Relaxed structures: Fm-3m Pt(111) on P63/mmc CrSb(0001)

9 cells of Pt(111) on 4 of CrSb(0001), with [01-1] along [11-20]; the film is strained by −0.3% and −0.3% in the plane and +0.6% along its normal. The learned potential PET-MAD placed the film on the substrate, for up to three pairs of terminations. DFT then relaxed up to 6 Å on each side of the interface, with the rest of the substrate held and the rest of the film rigid, and the same atoms of each slab alone.

The interface (Cr20Pt54Sb20), relaxed in r2SCAN+rVV10:
94
Lattice="8.3219 0 0 -4.1609 7.207 0 0 0 40.32" pbc="T T F"
Sb 2.08 1.201 7.306
Sb 6.241 1.201 7.306
Sb 0 4.805 7.306
Sb 4.161 4.805 7.306
Cr 0 0 8.682
Cr 4.161 0 8.682
Cr -2.08 3.604 8.682
Cr 2.08 3.604 8.682
Sb 0 2.402 10.057
Sb 4.161 2.402 10.057
Sb -2.08 6.006 10.057
Sb 2.081 6.006 10.057
Cr 0 0 11.432
Cr 4.161 0 11.432
Cr -2.08 3.604 11.432
Cr 2.08 3.604 11.432
Sb 2.08 1.201 12.807
Sb 6.241 1.201 12.807
Sb 0 4.805 12.807
Sb 4.161 4.805 12.807
Cr 0 0 14.182
Cr 4.161 0 14.182
Cr -2.08 3.604 14.182
Cr 2.08 3.604 14.182
Sb 4.164 2.392 15.543
Sb -0.004 2.39 15.55
Sb -2.081 6.024 15.576
Sb 2.081 6.013 15.614
Cr 2.085 3.511 16.931
Cr 6.236 3.597 16.907
Cr 0.001 0.045 16.98
Cr 4.15 0.055 16.977
Sb 0.033 4.794 18.152
Sb 4.138 4.782 18.207
Sb 6.233 1.3 18.445
Sb 2.073 1.142 18.635
Cr 2.054 3.75 19.655
Cr -2.042 3.986 19.669
Cr 0.148 6.986 19.686
Cr 3.98 7.005 19.679
Pt 2.04 0.804 21.343
Pt 2.051 5.638 21.496
Pt 4.842 5.563 21.629
Pt 0.643 3.209 21.698
Pt 3.438 3.197 21.703
Pt -0.752 5.571 21.662
Pt 4.813 0.818 21.848
Pt 7.587 0.835 21.824
Pt 6.195 3.138 21.915
Pt 0.676 1.585 24.025
Pt 3.385 1.59 24.023
Pt 2.031 4.006 24
Pt -2.131 6.408 23.966
Pt 0.651 6.371 24.04
Pt 3.42 6.379 24.012
Pt -0.728 3.991 24.084
Pt 4.787 4.003 24.071
Pt 6.191 1.562 24.163
Pt 1.999 2.401 26.312
Pt 4.761 2.404 26.343
Pt -2.161 4.812 26.324
Pt 0.618 4.803 26.321
Pt 3.383 4.806 26.305
Pt -3.541 7.202 26.313
Pt -0.779 7.204 26.302
Pt -0.76 2.398 26.358
Pt 2.002 7.188 26.354
Pt 1.942 0.831 28.586
Pt 4.716 0.831 28.586
Pt 7.49 0.831 28.586
Pt 0.555 3.233 28.586
Pt 3.329 3.233 28.586
Pt 6.103 3.233 28.586
Pt -0.832 5.636 28.586
Pt 1.942 5.636 28.586
Pt 4.716 5.636 28.586
Pt 0.555 1.632 30.848
Pt 3.329 1.632 30.848
Pt 6.103 1.632 30.848
Pt -0.832 4.035 30.848
Pt 1.942 4.035 30.848
Pt 4.716 4.035 30.848
Pt -2.219 6.437 30.848
Pt 0.555 6.437 30.848
Pt 3.329 6.437 30.848
Pt 0.552 0.033 33.149
Pt 3.326 0.033 33.149
Pt 6.1 0.033 33.149
Pt -0.835 2.436 33.149
Pt 1.939 2.436 33.149
Pt 4.713 2.436 33.149
Pt -2.222 4.838 33.149
Pt 0.552 4.838 33.149
Pt 3.326 4.838 33.149

The strained slab of Fm-3m Pt(111) alone (Pt54), relaxed in r2SCAN+rVV10:
54
Lattice="8.3219 0 0 -4.1609 7.207 0 0 0 25.6" pbc="T T F"
Pt 2.28 0.6 7.121
Pt 5.054 0.6 7.121
Pt 7.828 0.6 7.121
Pt 0.893 3.003 7.121
Pt 3.667 3.003 7.121
Pt 6.441 3.003 7.121
Pt -0.494 5.405 7.121
Pt 2.28 5.405 7.121
Pt 5.054 5.405 7.121
Pt 0.813 1.447 9.421
Pt 3.587 1.447 9.421
Pt 6.361 1.447 9.421
Pt -0.574 3.849 9.421
Pt 2.2 3.849 9.421
Pt 4.974 3.849 9.421
Pt -1.961 6.251 9.421
Pt 0.813 6.251 9.421
Pt 3.587 6.251 9.421
Pt -0.644 2.288 11.674
Pt 2.13 2.288 11.674
Pt 4.904 2.288 11.674
Pt -2.031 4.69 11.674
Pt 0.743 4.69 11.674
Pt 3.517 4.69 11.674
Pt -3.418 7.092 11.674
Pt -0.644 7.092 11.674
Pt 2.13 7.092 11.674
Pt 2.043 0.736 13.93
Pt 4.817 0.736 13.93
Pt 7.591 0.736 13.93
Pt 0.657 3.138 13.93
Pt 3.43 3.138 13.93
Pt 6.204 3.138 13.93
Pt -0.73 5.54 13.93
Pt 2.043 5.54 13.93
Pt 4.817 5.54 13.93
Pt 0.657 1.537 16.192
Pt 3.431 1.537 16.192
Pt 6.205 1.537 16.192
Pt -0.73 3.94 16.192
Pt 2.044 3.94 16.192
Pt 4.818 3.94 16.192
Pt -2.117 6.342 16.192
Pt 0.657 6.342 16.192
Pt 3.431 6.342 16.192
Pt -0.733 2.341 18.493
Pt 2.041 2.341 18.493
Pt 4.815 2.341 18.493
Pt -2.12 4.743 18.493
Pt 0.654 4.743 18.493
Pt 3.428 4.743 18.493
Pt -3.507 7.145 18.493
Pt -0.733 7.145 18.493
Pt 2.041 7.145 18.493
